Relaxed surfaces of Ti2Nb3B6 (Amm2)

Miller indices refer to the conventional cell with roughly a = 3.3 Å, b = 3.1 Å, c = 22.6 Å. A slab's termination, or an adsorbate's site, needn't be the most stable one. Unless it was free, the lattice is the bulk crystal's, which may come from another functional.

A (001) slab (6 B, 3 Nb and 2 Ti atoms), relaxed in r2SCAN with the first 3 atoms held:
11
Lattice="3.1052 0 0 0 3.281 0 0 0 24.2925" pbc="T T F"
B 0 1.64 10.838
B 1.553 1.64 11.778
Nb 0 0 12.542
Nb 0 0 7.443
B 1.553 1.64 8.179
B 0 1.64 9.07
Ti 1.553 0 9.975
Nb 1.553 1.64 14.42
B 0 0 15.205
B 1.553 0 16.162
Ti 0 1.64 16.841

A (001) slab with H added as an adsorbate (24 B, 1 H, 12 Nb and 8 Ti atoms), relaxed in r2SCAN with the first 28 atoms held:
45
Lattice="0 6.5619 0 -6.2104 -3.281 0 0 0 24.2925" pbc="T T F"
Ti -3.105 -1.64 6.202
Ti -3.105 1.64 6.202
Ti 0 1.64 6.202
Ti 0 4.921 6.202
B -4.658 0 6.88
B -1.553 0 6.88
B -4.658 3.281 6.88
B -1.553 3.281 6.88
B -3.105 0 7.837
B 0 0 7.837
B -3.105 3.281 7.837
B 0 3.281 7.837
Nb -4.658 -1.64 8.623
Nb -4.658 1.64 8.623
Nb -1.553 1.64 8.623
Nb -1.553 4.921 8.623
Nb -3.105 0 10.5
Nb 0 0 10.5
Nb -3.105 3.281 10.5
Nb 0 3.281 10.5
B -4.658 -1.64 11.264
B -4.658 1.64 11.264
B -1.553 1.64 11.264
B -1.553 4.921 11.264
B -3.105 -1.64 12.205
B -3.105 1.64 12.205
B 0 1.64 12.205
B 0 4.921 12.205
Ti -4.657 0 13.074
Ti -1.552 0 13.055
Ti -4.657 3.281 13.074
Ti -1.552 3.281 13.061
B -6.202 -1.644 13.975
B -3.112 -1.638 13.975
B -6.202 1.643 13.975
B -3.112 1.637 13.975
B -1.552 1.663 14.82
B -1.552 4.898 14.82
B -4.657 -1.641 14.891
B -4.657 1.64 14.892
Nb -3.077 3.281 15.589
Nb -0.027 3.281 15.589
Nb -2.992 0 15.655
Nb -0.111 0 15.655
H -1.552 0 16.99

A (001) slab with H added as an adsorbate (24 B, 1 H, 12 Nb and 8 Ti atoms), relaxed in r2SCAN with the first 28 atoms held:
45
Lattice="0 6.5619 0 -6.2104 -3.281 0 0 0 24.2925" pbc="T T F"
Nb -3.105 0 6.193
Nb 0 0 6.193
Nb -3.105 3.281 6.193
Nb 0 3.281 6.193
B -4.658 -1.64 6.929
B -4.658 1.64 6.929
B -1.553 1.64 6.929
B -1.553 4.921 6.929
B -3.105 -1.64 7.82
B -3.105 1.64 7.82
B 0 1.64 7.82
B 0 4.921 7.82
Ti -4.658 0 8.725
Ti -1.553 0 8.725
Ti -4.658 3.281 8.725
Ti -1.553 3.281 8.725
B -3.105 -1.64 9.588
B -3.105 1.64 9.588
B 0 1.64 9.588
B 0 4.921 9.588
B -4.658 -1.64 10.528
B -4.658 1.64 10.528
B -1.553 1.64 10.528
B -1.553 4.921 10.528
Nb -3.105 0 11.292
Nb 0 0 11.292
Nb -3.105 3.281 11.292
Nb 0 3.281 11.292
Nb -4.658 -1.641 13.166
Nb -4.658 1.64 13.15
Nb -1.552 1.64 13.175
Nb -1.554 4.921 13.175
B -3.102 -0.006 13.962
B -0.004 0.005 13.962
B -3.102 3.286 13.962
B -0.004 3.275 13.962
B -4.658 0.035 14.872
B -1.553 0 14.936
B -4.658 3.246 14.872
B -1.553 3.281 14.936
Ti -6.203 1.64 15.577
Ti -3.113 1.64 15.578
Ti -6.097 -1.641 15.659
Ti -3.219 -1.641 15.659
H -4.658 -1.64 16.942

A (001) slab (24 B, 12 Nb and 8 Ti atoms), relaxed in HSE06+D4 with the first 28 atoms held:
44
Lattice="0 6.5619 0 -6.2104 -3.281 0 0 0 24.2925" pbc="T T F"
Ti -3.105 -1.64 6.202
Ti -3.105 1.64 6.202
Ti 0 1.64 6.202
Ti 0 4.921 6.202
B -4.658 0 6.88
B -1.553 0 6.88
B -4.658 3.281 6.88
B -1.553 3.281 6.88
B -3.105 0 7.837
B 0 0 7.837
B -3.105 3.281 7.837
B 0 3.281 7.837
Nb -4.658 -1.64 8.623
Nb -4.658 1.64 8.623
Nb -1.553 1.64 8.623
Nb -1.553 4.921 8.623
Nb -3.105 0 10.5
Nb 0 0 10.5
Nb -3.105 3.281 10.5
Nb 0 3.281 10.5
B -4.658 -1.64 11.264
B -4.658 1.64 11.264
B -1.553 1.64 11.264
B -1.553 4.921 11.264
B -3.105 -1.64 12.205
B -3.105 1.64 12.205
B 0 1.64 12.205
B 0 4.921 12.205
Ti -4.658 0 13.039
Ti -1.553 0 13.039
Ti -4.658 3.281 13.039
Ti -1.553 3.281 13.039
B -3.105 -1.64 13.95
B -3.105 1.64 13.95
B 0 1.64 13.95
B 0 4.921 13.95
B -4.658 -1.64 14.826
B -4.658 1.64 14.826
B -1.553 1.64 14.826
B -1.553 4.921 14.826
Nb -3.105 0 15.544
Nb 0 0 15.544
Nb -3.105 3.281 15.544
Nb 0 3.281 15.544

A (001) slab with H added as an adsorbate (24 B, 1 H, 12 Nb and 8 Ti atoms), relaxed in HSE06+D4 with the first 28 atoms held:
45
Lattice="0 6.5619 0 -6.2104 -3.281 0 0 0 24.2925" pbc="T T F"
Ti -3.105 -1.64 6.202
Ti -3.105 1.64 6.202
Ti 0 1.64 6.202
Ti 0 4.921 6.202
B -4.658 0 6.88
B -1.553 0 6.88
B -4.658 3.281 6.88
B -1.553 3.281 6.88
B -3.105 0 7.837
B 0 0 7.837
B -3.105 3.281 7.837
B 0 3.281 7.837
Nb -4.658 -1.64 8.623
Nb -4.658 1.64 8.623
Nb -1.553 1.64 8.623
Nb -1.553 4.921 8.623
Nb -3.105 0 10.5
Nb 0 0 10.5
Nb -3.105 3.281 10.5
Nb 0 3.281 10.5
B -4.658 -1.64 11.264
B -4.658 1.64 11.264
B -1.553 1.64 11.264
B -1.553 4.921 11.264
B -3.105 -1.64 12.205
B -3.105 1.64 12.205
B 0 1.64 12.205
B 0 4.921 12.205
Ti -1.552 0 13.023
Ti -1.552 3.281 13.029
Ti -4.658 0 13.053
Ti -4.657 3.281 13.053
B -6.2 -1.641 13.954
B -3.114 -1.641 13.954
B -6.2 1.64 13.954
B -3.114 1.64 13.954
B -1.552 1.66 14.762
B -1.552 4.902 14.762
B -4.657 -1.641 14.869
B -4.657 1.64 14.869
Nb -3.054 3.281 15.535
Nb -0.05 3.281 15.535
Nb -2.969 0 15.612
Nb -0.134 0 15.612
H -1.552 0 16.939
